Relaxed structures from a DFT study of interstitial Se inside the layer in free-standing monolayer 2H-WSe2

They can include metastable forms and reference structures, such as a clean host or a free molecule. Learned potentials proposed many of the starting structures, and made any amorphous part.

A slab (Se73W36, charge +2), relaxed in r2SCAN+rVV10:
109
Lattice="19.7951 0 0 -9.8975 17.143 0 0 0 19" pbc="T T F"
Se -7.884 15.981 7.449
Se -1.665 4.981 7.732
Se 4.749 16.094 7.731
Se 6.605 1.911 7.819
Se 9.897 1.913 7.83
Se 13.209 1.902 7.834
Se 0.004 2.127 7.815
Se 4.955 4.759 7.84
Se 8.252 4.763 7.831
Se 11.551 4.759 7.832
Se 14.855 4.751 7.834
Se 1.657 4.873 7.802
Se 3.313 7.641 7.827
Se 6.608 7.613 7.823
Se 9.898 7.614 7.83
Se 13.189 7.614 7.829
Se -3.322 7.672 7.825
Se 0.01 7.695 7.825
Se -4.937 10.468 7.823
Se -1.65 10.491 7.822
Se 1.638 10.482 7.817
Se 4.936 10.452 7.827
Se 8.253 10.472 7.838
Se 11.545 10.467 7.818
Se -6.525 13.263 7.836
Se -3.264 13.313 7.813
Se -0.013 13.326 7.823
Se 3.237 13.287 7.825
Se 6.505 13.271 7.802
Se 8.056 16.076 7.814
Se -4.852 16.162 7.837
Se -1.638 16.185 7.824
Se 1.591 16.183 7.825
Se 16.604 1.842 7.91
Se 3.265 1.897 7.881
Se 9.887 13.368 7.879
W 6.647 0.019 9.499
W 9.877 0.005 9.498
W 18.494 0.75 9.499
W 4.967 2.843 9.5
W 14.864 2.846 9.496
W 8.246 2.86 9.498
W 11.554 2.852 9.497
W 1.676 3.036 9.499
W -1.607 3.28 9.498
W 3.303 5.745 9.499
W 6.606 5.719 9.498
W 9.902 5.712 9.497
W 13.205 5.71 9.496
W -3.308 5.778 9.497
W -0.005 5.805 9.498
W -1.658 8.607 9.497
W 1.663 8.605 9.497
W 4.963 8.563 9.498
W 8.247 8.563 9.497
W 11.544 8.572 9.497
W 14.832 8.586 9.497
W -3.291 11.43 9.498
W -0.004 11.43 9.497
W 3.276 11.4 9.497
W 6.573 11.409 9.497
W 9.919 11.42 9.498
W 13.205 11.376 9.498
W -4.882 14.247 9.499
W 4.866 14.244 9.497
W 8.106 14.174 9.498
W -8.106 14.303 9.499
W -1.647 14.277 9.498
W 1.614 14.275 9.497
Se -9.022 16.636 9.5
W 6.252 16.894 9.497
W -6.544 17.011 9.5
W 3.238 17.118 9.497
Se 16.603 1.842 11.084
Se 3.264 1.898 11.119
Se 9.886 13.367 11.117
Se 6.607 1.911 11.179
Se 9.899 1.913 11.165
Se 13.21 1.902 11.159
Se 0.003 2.128 11.183
Se 4.955 4.76 11.158
Se 8.253 4.764 11.165
Se 11.552 4.759 11.161
Se 14.855 4.751 11.159
Se 1.656 4.875 11.195
Se 3.313 7.642 11.168
Se 6.608 7.614 11.172
Se 9.898 7.614 11.164
Se 13.189 7.613 11.164
Se -3.322 7.672 11.169
Se 0.009 7.695 11.169
Se -4.937 10.467 11.172
Se -1.649 10.49 11.172
Se 1.639 10.482 11.177
Se 4.936 10.453 11.168
Se 8.253 10.472 11.157
Se 11.545 10.466 11.177
Se -6.525 13.262 11.161
Se -3.264 13.312 11.184
Se -0.012 13.325 11.172
Se 3.238 13.287 11.169
Se 6.504 13.271 11.193
Se 8.054 16.076 11.183
Se -4.852 16.162 11.162
Se -1.636 16.184 11.173
Se 1.592 16.183 11.169
Se -1.666 4.982 11.263
Se 4.749 16.094 11.263
Se -7.884 15.979 11.551

A slab (Se73W36, charge +2, net moment 2 μB), relaxed in r2SCAN+rVV10:
109
Lattice="19.7951 0 0 -9.8975 17.143 0 0 0 19" pbc="T T F"
Se -7.87 15.972 7.427
Se -1.661 4.986 7.736
Se 4.749 16.088 7.736
Se 6.604 1.911 7.824
Se 9.906 1.911 7.831
Se 13.218 1.894 7.834
Se 0.007 2.131 7.818
Se 14.866 4.749 7.834
Se 4.955 4.762 7.837
Se 8.256 4.758 7.83
Se 11.556 4.756 7.837
Se 1.66 4.872 7.803
Se 3.314 7.64 7.827
Se 6.609 7.613 7.829
Se 9.905 7.614 7.83
Se 13.195 7.608 7.831
Se -3.317 7.674 7.827
Se 0.016 7.697 7.824
Se -4.93 10.465 7.819
Se -1.645 10.488 7.822
Se 1.639 10.482 7.819
Se 4.938 10.453 7.827
Se 8.251 10.47 7.838
Se 11.544 10.468 7.824
Se -6.519 13.257 7.838
Se -3.26 13.311 7.814
Se -0.008 13.324 7.822
Se 3.239 13.281 7.824
Se 6.508 13.269 7.804
Se 8.056 16.072 7.818
Se -4.844 16.16 7.838
Se -1.63 16.179 7.819
Se 1.593 16.178 7.828
Se 16.607 1.84 7.914
Se 3.272 1.877 7.88
Se 9.907 13.37 7.88
W 6.661 0.01 9.499
W 9.876 0.003 9.499
W 18.504 0.746 9.498
W 11.565 2.845 9.499
W 14.869 2.844 9.499
W 4.963 2.851 9.499
W 8.253 2.855 9.499
W 1.681 3.035 9.499
W -1.6 3.275 9.498
W 3.306 5.748 9.499
W 6.611 5.712 9.499
W 9.9 5.713 9.499
W 13.215 5.705 9.499
W -3.302 5.782 9.498
W -0.005 5.816 9.499
W -1.65 8.607 9.499
W 1.667 8.606 9.499
W 4.958 8.566 9.499
W 8.256 8.561 9.499
W 11.552 8.567 9.499
W 14.833 8.588 9.499
W -3.285 11.425 9.499
W -0.004 11.431 9.499
W 3.278 11.396 9.499
W 6.572 11.406 9.499
W 9.91 11.419 9.499
W 13.219 11.369 9.499
W -4.878 14.245 9.499
W 4.858 14.239 9.499
W 8.111 14.17 9.499
W -8.092 14.315 9.5
W -1.64 14.275 9.499
W 1.619 14.268 9.499
Se -9.016 16.633 9.498
W 6.262 16.89 9.499
W -6.546 16.992 9.5
W 3.24 17.111 9.499
Se 16.607 1.841 11.083
Se 3.272 1.878 11.118
Se 9.906 13.369 11.119
Se 6.604 1.911 11.174
Se 9.906 1.911 11.167
Se 13.218 1.894 11.164
Se 0.007 2.131 11.179
Se 14.866 4.749 11.163
Se 4.955 4.762 11.161
Se 8.256 4.758 11.168
Se 11.556 4.756 11.16
Se 1.659 4.872 11.195
Se 3.314 7.64 11.172
Se 6.609 7.613 11.169
Se 9.905 7.613 11.168
Se 13.195 7.608 11.167
Se -3.317 7.674 11.17
Se 0.015 7.697 11.174
Se -4.929 10.465 11.178
Se -1.645 10.488 11.175
Se 1.639 10.482 11.179
Se 4.938 10.453 11.172
Se 8.251 10.47 11.161
Se 11.544 10.467 11.174
Se -6.518 13.257 11.161
Se -3.26 13.31 11.183
Se -0.008 13.323 11.176
Se 3.239 13.281 11.174
Se 6.508 13.27 11.195
Se 8.057 16.072 11.18
Se -4.843 16.159 11.161
Se -1.63 16.179 11.179
Se 1.593 16.178 11.17
Se -1.661 4.986 11.261
Se 4.75 16.088 11.262
Se -7.869 15.971 11.573

A slab (Se73W36), relaxed in r2SCAN+rVV10:
109
Lattice="19.7951 0 0 -9.8975 17.143 0 0 0 19" pbc="T T F"
Se -7.875 15.977 7.414
Se -1.662 4.993 7.743
Se 4.743 16.087 7.743
Se 6.603 1.915 7.831
Se 9.904 1.91 7.835
Se 13.218 1.895 7.841
Se 0.009 2.139 7.825
Se 14.866 4.749 7.841
Se 4.947 4.762 7.842
Se 8.253 4.763 7.836
Se 11.558 4.756 7.84
Se 1.662 4.873 7.806
Se 3.31 7.646 7.83
Se 6.607 7.615 7.833
Se 9.9 7.615 7.836
Se 13.196 7.612 7.835
Se -3.316 7.68 7.828
Se 0.013 7.699 7.829
Se -4.936 10.47 7.822
Se -1.65 10.494 7.826
Se 1.635 10.486 7.821
Se 4.931 10.455 7.83
Se 8.248 10.479 7.841
Se 11.542 10.468 7.831
Se -6.526 13.265 7.841
Se -3.265 13.315 7.818
Se -0.015 13.326 7.826
Se 3.237 13.284 7.829
Se 6.51 13.269 7.806
Se 8.051 16.068 7.825
Se -4.852 16.163 7.84
Se -1.636 16.184 7.822
Se 1.589 16.176 7.829
Se 16.611 1.839 7.917
Se 3.276 1.873 7.876
Se 9.915 13.37 7.876
W 6.655 0.009 9.5
W 9.877 0 9.5
W 18.509 0.744 9.499
W 11.561 2.847 9.5
W 14.88 2.839 9.5
W 4.958 2.851 9.5
W 8.255 2.86 9.5
W 1.682 3.031 9.5
W -1.604 3.271 9.5
W 6.604 5.715 9.5
W 9.904 5.712 9.5
W 13.213 5.709 9.5
W -3.3 5.794 9.5
W -0.002 5.818 9.5
W 3.3 5.758 9.501
W -4.958 8.592 9.5
W -1.653 8.614 9.5
W 1.663 8.612 9.5
W 4.956 8.568 9.501
W 8.251 8.568 9.5
W 11.549 8.565 9.5
W -3.291 11.429 9.5
W -0.006 11.433 9.5
W 3.272 11.399 9.501
W 6.562 11.407 9.501
W 9.909 11.425 9.5
W 13.218 11.377 9.5
W -4.882 14.248 9.501
W 4.859 14.238 9.5
W 8.115 14.172 9.5
W -8.106 14.306 9.501
W -1.645 14.28 9.5
W 1.612 14.269 9.5
Se -9.013 16.634 9.498
W 6.264 16.898 9.5
W -6.543 17.01 9.501
W 3.231 17.105 9.5
Se 16.611 1.839 11.083
Se 3.277 1.874 11.125
Se 9.914 13.369 11.126
Se 6.604 1.915 11.169
Se 9.904 1.91 11.166
Se 13.219 1.895 11.16
Se 0.009 2.137 11.175
Se 14.866 4.749 11.16
Se 4.947 4.762 11.159
Se 8.254 4.763 11.165
Se 11.558 4.757 11.161
Se 1.662 4.872 11.195
Se 3.31 7.646 11.171
Se 6.607 7.615 11.168
Se 9.9 7.615 11.165
Se 13.196 7.613 11.166
Se -3.316 7.68 11.172
Se 0.012 7.699 11.172
Se -4.935 10.47 11.179
Se -1.65 10.494 11.175
Se 1.635 10.486 11.18
Se 4.931 10.455 11.171
Se 8.248 10.478 11.159
Se 11.542 10.468 11.169
Se -6.526 13.265 11.161
Se -3.265 13.315 11.182
Se -0.015 13.326 11.175
Se 3.237 13.284 11.172
Se 6.51 13.269 11.195
Se 8.053 16.068 11.175
Se -4.851 16.163 11.161
Se -1.636 16.184 11.179
Se 1.589 16.176 11.172
Se -1.662 4.993 11.257
Se 4.744 16.088 11.258
Se -7.875 15.978 11.586

A slab (Se73W36, net moment 2 μB), relaxed in r2SCAN+rVV10:
109
Lattice="19.7951 0 0 -9.8975 17.143 0 0 0 19" pbc="T T F"
Se -7.853 15.962 7.428
Se -1.659 4.984 7.744
Se 4.75 16.087 7.744
Se 6.599 1.915 7.829
Se 9.902 1.912 7.836
Se 13.218 1.895 7.842
Se 0.018 2.129 7.83
Se 14.865 4.748 7.842
Se 4.943 4.765 7.841
Se 8.249 4.764 7.838
Se 11.555 4.757 7.84
Se 1.658 4.898 7.779
Se 3.308 7.649 7.831
Se 6.603 7.616 7.833
Se 9.896 7.616 7.838
Se 13.192 7.611 7.835
Se -3.317 7.673 7.829
Se 0.008 7.701 7.83
Se -4.934 10.462 7.826
Se -1.649 10.491 7.826
Se 1.634 10.485 7.822
Se 4.927 10.453 7.831
Se 8.242 10.479 7.841
Se 11.538 10.469 7.829
Se -6.509 13.253 7.835
Se -3.256 13.308 7.817
Se -0.013 13.325 7.826
Se 3.232 13.284 7.83
Se 6.485 13.258 7.779
Se 8.062 16.062 7.83
Se -4.835 16.153 7.835
Se -1.63 16.184 7.826
Se 1.594 16.178 7.829
Se 16.614 1.836 7.92
Se 3.264 1.868 7.898
Se 9.911 13.382 7.898
W 6.656 0.011 9.501
W 9.883 0.003 9.501
W 18.519 0.736 9.5
W 11.559 2.849 9.501
W 14.877 2.839 9.501
W 4.96 2.855 9.501
W 8.25 2.858 9.501
W 1.682 3.099 9.501
W -1.595 3.268 9.501
W 6.598 5.717 9.501
W 9.902 5.711 9.501
W 13.209 5.707 9.501
W -3.3 5.786 9.501
W 0.001 5.819 9.501
W 3.292 5.759 9.501
W -1.656 8.612 9.501
W 1.659 8.611 9.502
W 4.953 8.569 9.502
W 8.245 8.57 9.501
W 11.547 8.568 9.501
W 14.836 8.582 9.501
W -3.287 11.424 9.501
W -0.007 11.432 9.501
W 3.269 11.4 9.502
W 6.556 11.412 9.501
W 9.905 11.42 9.501
W 13.216 11.373 9.5
W 8.054 14.137 9.501
W -4.869 14.239 9.501
W 4.857 14.232 9.501
W -8.07 14.302 9.5
W -1.64 14.277 9.501
W 1.611 14.271 9.501
Se -9.004 16.627 9.498
W 6.269 16.89 9.501
W -6.524 16.98 9.5
W 3.236 17.108 9.501
Se 16.615 1.836 11.082
Se 3.264 1.867 11.103
Se 9.912 13.382 11.103
Se 6.599 1.915 11.173
Se 9.902 1.912 11.167
Se 13.218 1.895 11.16
Se 0.018 2.128 11.171
Se 14.865 4.748 11.16
Se 4.943 4.764 11.161
Se 8.249 4.763 11.165
Se 11.555 4.757 11.163
Se 1.658 4.897 11.223
Se 3.308 7.649 11.172
Se 6.603 7.616 11.17
Se 9.897 7.617 11.164
Se 13.192 7.611 11.167
Se -3.317 7.673 11.173
Se 0.008 7.701 11.173
Se -4.935 10.462 11.175
Se -1.649 10.491 11.177
Se 1.634 10.485 11.181
Se 4.928 10.453 11.172
Se 8.243 10.479 11.161
Se 11.538 10.47 11.172
Se -6.509 13.253 11.166
Se -3.256 13.308 11.185
Se -0.013 13.325 11.177
Se 3.232 13.285 11.173
Se 6.485 13.258 11.223
Se 8.063 16.062 11.171
Se -4.835 16.153 11.166
Se -1.631 16.184 11.176
Se 1.594 16.178 11.173
Se -1.659 4.984 11.258
Se 4.751 16.087 11.258
Se -7.852 15.962 11.572

A slab (Se73W36, charge +1, net moment 1 μB), relaxed in r2SCAN+rVV10:
109
Lattice="19.7951 0 0 -9.8975 17.143 0 0 0 19" pbc="T T F"
Se -7.875 15.975 7.432
Se -1.664 4.988 7.739
Se 4.746 16.09 7.74
Se 6.604 1.912 7.826
Se 9.9 1.912 7.834
Se 13.213 1.899 7.839
Se 0.004 2.132 7.818
Se 4.951 4.76 7.841
Se 8.252 4.763 7.834
Se 11.554 4.758 7.838
Se 14.859 4.751 7.839
Se 1.658 4.874 7.804
Se 3.312 7.643 7.83
Se 6.607 7.614 7.83
Se 9.899 7.615 7.835
Se 13.192 7.614 7.834
Se -3.319 7.676 7.829
Se 0.011 7.698 7.828
Se -4.936 10.467 7.824
Se -1.649 10.492 7.826
Se 1.637 10.483 7.821
Se 4.934 10.453 7.83
Se 8.251 10.476 7.841
Se 11.544 10.468 7.826
Se -6.521 13.262 7.838
Se -3.262 13.312 7.816
Se -0.013 13.325 7.826
Se 3.236 13.284 7.828
Se 6.505 13.27 7.804
Se 8.052 16.073 7.818
Se -4.848 16.16 7.838
Se -1.635 16.184 7.824
Se 1.591 16.18 7.829
Se 16.605 1.842 7.915
Se 3.269 1.882 7.879
Se 9.902 13.372 7.88
W 6.651 0.012 9.5
W 9.877 0.002 9.5
W 18.502 0.746 9.498
W 4.962 2.846 9.5
W 11.557 2.85 9.5
W 14.871 2.843 9.5
W 8.25 2.86 9.5
W 1.678 3.035 9.499
W -1.604 3.274 9.499
W 6.604 5.716 9.5
W 9.902 5.712 9.5
W 13.208 5.71 9.5
W -3.305 5.785 9.5
W -0.005 5.815 9.5
W 3.302 5.751 9.5
W -1.655 8.61 9.5
W 1.663 8.608 9.5
W 4.959 8.566 9.5
W 8.249 8.566 9.5
W 11.546 8.569 9.5
W 14.834 8.588 9.5
W -3.29 11.428 9.501
W -0.005 11.431 9.501
W 3.274 11.399 9.501
W 6.568 11.408 9.5
W 9.914 11.424 9.5
W 13.213 11.377 9.5
W -4.878 14.245 9.501
W 4.859 14.24 9.5
W 8.108 14.173 9.5
W -8.099 14.306 9.5
W -1.644 14.278 9.501
W 1.614 14.271 9.501
Se -9.017 16.634 9.498
W 6.259 16.895 9.5
W -6.541 17.004 9.5
W 3.234 17.113 9.5
Se 16.605 1.842 11.084
Se 3.268 1.882 11.12
Se 9.902 13.372 11.12
Se 6.604 1.912 11.174
Se 9.9 1.912 11.167
Se 13.213 1.899 11.161
Se 0.004 2.132 11.179
Se 4.95 4.759 11.159
Se 8.252 4.763 11.166
Se 11.554 4.758 11.163
Se 14.86 4.751 11.161
Se 1.658 4.873 11.196
Se 3.312 7.643 11.171
Se 6.607 7.614 11.171
Se 9.899 7.615 11.166
Se 13.192 7.613 11.167
Se -3.319 7.675 11.172
Se 0.011 7.698 11.173
Se -4.936 10.467 11.177
Se -1.649 10.491 11.175
Se 1.637 10.483 11.18
Se 4.934 10.453 11.171
Se 8.251 10.477 11.159
Se 11.543 10.468 11.175
Se -6.521 13.262 11.162
Se -3.262 13.312 11.185
Se -0.013 13.325 11.175
Se 3.236 13.285 11.173
Se 6.506 13.271 11.196
Se 8.052 16.074 11.18
Se -4.849 16.16 11.162
Se -1.636 16.184 11.177
Se 1.591 16.18 11.172
Se -1.664 4.987 11.26
Se 4.746 16.091 11.26
Se -7.874 15.975 11.568

A slab (Se73W36, charge +2), relaxed in HSE06:
109
Lattice="19.7233 0 0 -9.8616 17.0809 0 0 0 19" pbc="T T F"
Se -7.846 15.917 7.467
Se -1.655 4.97 7.742
Se 4.73 16.028 7.742
Se 6.588 1.901 7.824
Se 9.867 1.904 7.837
Se 13.166 1.892 7.843
Se 0.007 2.127 7.826
Se 4.942 4.741 7.846
Se 8.227 4.744 7.837
Se 11.515 4.739 7.839
Se 14.806 4.733 7.843
Se 1.654 4.858 7.808
Se -3.306 7.646 7.832
Se 3.305 7.613 7.833
Se 6.587 7.584 7.83
Se 9.866 7.583 7.837
Se 13.146 7.584 7.837
Se 0.013 7.67 7.831
Se -4.916 10.429 7.83
Se 1.636 10.443 7.824
Se 4.921 10.412 7.833
Se 8.227 10.43 7.846
Se 11.509 10.424 7.824
Se -1.64 10.452 7.829
Se -6.496 13.213 7.841
Se 3.226 13.234 7.831
Se 6.481 13.219 7.808
Se -3.248 13.262 7.818
Se -0.01 13.275 7.829
Se 8.023 16.011 7.826
Se -4.83 16.1 7.841
Se -1.628 16.124 7.829
Se 1.588 16.121 7.831
Se 16.555 1.829 7.921
Se 3.259 1.894 7.883
Se 9.851 13.311 7.883
W 6.627 0.016 9.501
W 9.845 0.001 9.501
W 18.431 0.746 9.501
W 4.955 2.829 9.501
W 8.221 2.847 9.501
W 11.517 2.839 9.501
W 14.816 2.833 9.501
W 1.68 3.028 9.501
W -1.597 3.269 9.501
W 3.294 5.725 9.501
W 6.586 5.696 9.501
W 9.871 5.688 9.501
W 13.161 5.687 9.501
W -3.293 5.761 9.501
W 0.001 5.791 9.501
W 4.949 8.53 9.501
W 8.221 8.528 9.501
W 11.506 8.537 9.501
W -4.94 8.554 9.501
W -1.648 8.576 9.501
W 1.66 8.574 9.501
W 13.161 11.334 9.501
W -3.275 11.388 9.501
W 0 11.387 9.501
W 3.266 11.356 9.501
W 6.55 11.365 9.501
W 9.889 11.375 9.501
W 8.08 14.112 9.501
W -8.078 14.244 9.5
W -4.858 14.192 9.501
W -1.638 14.223 9.501
W 1.611 14.22 9.501
W 4.847 14.185 9.501
Se -8.981 16.573 9.499
W 6.232 16.829 9.501
W -6.513 16.954 9.5
W 3.226 17.052 9.501
Se 16.555 1.829 11.082
Se 3.259 1.894 11.118
Se 9.851 13.311 11.118
Se 6.588 1.901 11.177
Se 9.866 1.904 11.165
Se 13.166 1.892 11.16
Se 0.007 2.127 11.176
Se 4.942 4.741 11.155
Se 8.227 4.744 11.165
Se 11.514 4.739 11.163
Se 14.806 4.733 11.16
Se 1.654 4.858 11.194
Se -3.306 7.646 11.171
Se 3.305 7.613 11.168
Se 6.587 7.584 11.172
Se 9.866 7.583 11.165
Se 13.146 7.584 11.165
Se 0.014 7.67 11.171
Se -4.916 10.429 11.172
Se 1.636 10.443 11.178
Se 4.921 10.412 11.168
Se 8.227 10.43 11.156
Se 11.509 10.424 11.178
Se -1.64 10.452 11.173
Se -6.497 13.214 11.16
Se 3.226 13.234 11.171
Se 6.482 13.219 11.194
Se -3.248 13.262 11.184
Se -0.01 13.275 11.173
Se 8.024 16.011 11.176
Se -4.83 16.1 11.16
Se -1.628 16.124 11.172
Se 1.587 16.121 11.171
Se -1.654 4.97 11.26
Se 4.73 16.028 11.26
Se -7.846 15.917 11.533

A slab (Se73W36, charge +1, net moment 1 μB), relaxed in HSE06:
109
Lattice="19.7233 0 0 -9.8616 17.0809 0 0 0 19" pbc="T T F"
Se -7.835 15.909 7.452
Se -1.654 4.977 7.746
Se 4.726 16.025 7.746
Se 6.585 1.902 7.829
Se 9.867 1.902 7.837
Se 13.168 1.89 7.843
Se 0.005 2.133 7.828
Se 4.936 4.74 7.846
Se 8.226 4.744 7.837
Se 11.515 4.739 7.84
Se 14.809 4.733 7.843
Se 1.655 4.858 7.807
Se -3.304 7.65 7.83
Se 3.303 7.615 7.833
Se 6.586 7.584 7.833
Se 9.866 7.584 7.837
Se 13.148 7.584 7.837
Se 0.015 7.673 7.829
Se -4.914 10.428 7.827
Se 1.634 10.444 7.824
Se 4.919 10.413 7.833
Se 8.225 10.435 7.846
Se 11.507 10.426 7.829
Se -1.639 10.453 7.828
Se -6.491 13.212 7.842
Se 3.225 13.232 7.83
Se 6.484 13.219 7.809
Se -3.245 13.26 7.818
Se -0.01 13.275 7.828
Se 8.019 16.01 7.828
Se -4.825 16.095 7.841
Se -1.626 16.122 7.827
Se 1.586 16.117 7.831
Se 16.554 1.829 7.921
Se 3.261 1.875 7.882
Se 9.866 13.316 7.881
W 6.63 0.008 9.5
W 9.844 -0.001 9.5
W 18.437 0.743 9.499
W 4.948 2.832 9.5
W 8.223 2.847 9.5
W 11.518 2.838 9.5
W 14.82 2.831 9.5
W 1.677 3.026 9.5
W -1.597 3.264 9.499
W 3.293 5.731 9.5
W 6.584 5.693 9.5
W 9.87 5.688 9.5
W 13.163 5.686 9.5
W -3.293 5.769 9.5
W -0.001 5.8 9.5
W 4.944 8.533 9.5
W 8.223 8.531 9.5
W 11.507 8.535 9.5
W -4.939 8.556 9.5
W -1.645 8.579 9.5
W 1.66 8.576 9.5
W 13.169 11.334 9.5
W -3.274 11.385 9.5
W -0.001 11.388 9.5
W 3.265 11.356 9.5
W 6.546 11.364 9.5
W 9.884 11.379 9.5
W 8.084 14.116 9.5
W -8.07 14.245 9.5
W -4.853 14.189 9.5
W -1.635 14.224 9.5
W 1.61 14.217 9.5
W 4.84 14.182 9.5
Se -8.975 16.573 9.499
W 6.238 16.831 9.5
W -6.507 16.943 9.5
W 3.221 17.048 9.5
Se 16.555 1.83 11.078
Se 3.261 1.875 11.117
Se 9.866 13.316 11.119
Se 6.584 1.902 11.171
Se 9.867 1.902 11.163
Se 13.168 1.89 11.157
Se 0.005 2.132 11.171
Se 4.936 4.74 11.155
Se 8.226 4.744 11.163
Se 11.515 4.739 11.159
Se 14.809 4.733 11.157
Se 1.655 4.858 11.192
Se -3.304 7.649 11.169
Se 3.303 7.615 11.167
Se 6.586 7.584 11.167
Se 9.866 7.584 11.163
Se 13.148 7.584 11.162
Se 0.014 7.673 11.17
Se -4.914 10.428 11.173
Se 1.634 10.444 11.177
Se 4.919 10.413 11.168
Se 8.225 10.435 11.155
Se 11.507 10.426 11.171
Se -1.639 10.453 11.171
Se -6.491 13.211 11.158
Se 3.225 13.233 11.171
Se 6.484 13.219 11.191
Se -3.245 13.26 11.182
Se -0.01 13.275 11.172
Se 8.02 16.01 11.171
Se -4.825 16.095 11.159
Se -1.626 16.122 11.173
Se 1.586 16.117 11.169
Se -1.654 4.977 11.253
Se 4.726 16.026 11.254
Se -7.835 15.908 11.548

A slab (Se73W36), relaxed in HSE06:
109
Lattice="19.7233 0 0 -9.8616 17.0809 0 0 0 19" pbc="T T F"
Se -7.83 15.908 7.439
Se -1.654 4.981 7.748
Se 4.721 16.023 7.748
Se 6.584 1.904 7.833
Se 9.87 1.9 7.837
Se 13.172 1.886 7.843
Se 0.008 2.136 7.832
Se 4.933 4.742 7.845
Se 8.227 4.744 7.837
Se 11.519 4.737 7.841
Se 14.815 4.731 7.844
Se 1.659 4.854 7.809
Se 3.301 7.617 7.831
Se 6.586 7.585 7.835
Se 9.867 7.585 7.837
Se 13.151 7.583 7.837
Se -3.301 7.653 7.829
Se 0.016 7.672 7.83
Se -4.913 10.429 7.824
Se 1.632 10.445 7.822
Se 4.916 10.414 7.831
Se 8.222 10.438 7.845
Se 11.505 10.428 7.833
Se -1.64 10.454 7.827
Se -6.492 13.212 7.842
Se 3.226 13.231 7.83
Se 6.487 13.218 7.809
Se -3.246 13.261 7.819
Se -0.011 13.274 7.827
Se 8.016 16.006 7.832
Se -4.826 16.097 7.842
Se -1.627 16.122 7.824
Se 1.583 16.113 7.829
Se 16.558 1.828 7.923
Se 3.268 1.866 7.877
Se 9.88 13.318 7.877
W 6.634 0.004 9.499
W 18.443 0.739 9.499
W 4.943 2.835 9.499
W 8.228 2.847 9.499
W 11.522 2.835 9.499
W 14.829 2.826 9.499
W 1.679 3.017 9.499
W -1.598 3.26 9.499
W 3.291 5.736 9.499
W 6.584 5.692 9.499
W 9.871 5.688 9.499
W 13.167 5.686 9.499
W -3.288 5.776 9.499
W 0.002 5.801 9.499
W 4.941 8.535 9.499
W 8.224 8.534 9.499
W 11.51 8.532 9.499
W -4.936 8.559 9.499
W -1.643 8.582 9.499
W 1.66 8.579 9.499
W 13.175 11.334 9.499
W -3.274 11.384 9.499
W -0.003 11.389 9.499
W 3.262 11.354 9.499
W 6.54 11.363 9.499
W 9.878 11.383 9.499
W 8.089 14.119 9.499
W -8.07 14.242 9.499
W -4.854 14.19 9.499
W -1.634 14.225 9.499
W 1.608 14.214 9.499
W 4.839 14.179 9.499
Se -8.975 16.569 9.499
W 6.24 16.835 9.499
W -6.508 16.949 9.499
W 3.215 17.041 9.499
W -0.018 17.077 9.499
Se 16.558 1.828 11.075
Se 3.268 1.866 11.121
Se 9.88 13.318 11.121
Se 6.584 1.904 11.165
Se 9.87 1.9 11.16
Se 13.172 1.886 11.154
Se 0.009 2.137 11.165
Se 4.933 4.742 11.153
Se 8.227 4.744 11.16
Se 11.519 4.737 11.156
Se 14.815 4.731 11.154
Se 1.659 4.854 11.188
Se -1.654 4.982 11.25
Se 3.301 7.617 11.166
Se 6.586 7.585 11.163
Se 9.867 7.585 11.16
Se 13.151 7.583 11.16
Se -3.301 7.653 11.168
Se 0.016 7.672 11.168
Se -4.913 10.429 11.174
Se 1.632 10.445 11.176
Se 4.916 10.414 11.166
Se 8.222 10.438 11.153
Se 11.505 10.427 11.165
Se -1.64 10.454 11.17
Se -6.492 13.212 11.156
Se 3.225 13.231 11.168
Se 6.487 13.217 11.188
Se -3.246 13.261 11.179
Se -0.011 13.274 11.17
Se 4.721 16.023 11.25
Se 8.016 16.005 11.166
Se -4.826 16.097 11.156
Se -1.627 16.122 11.174
Se 1.583 16.113 11.168
Se -7.829 15.908 11.561
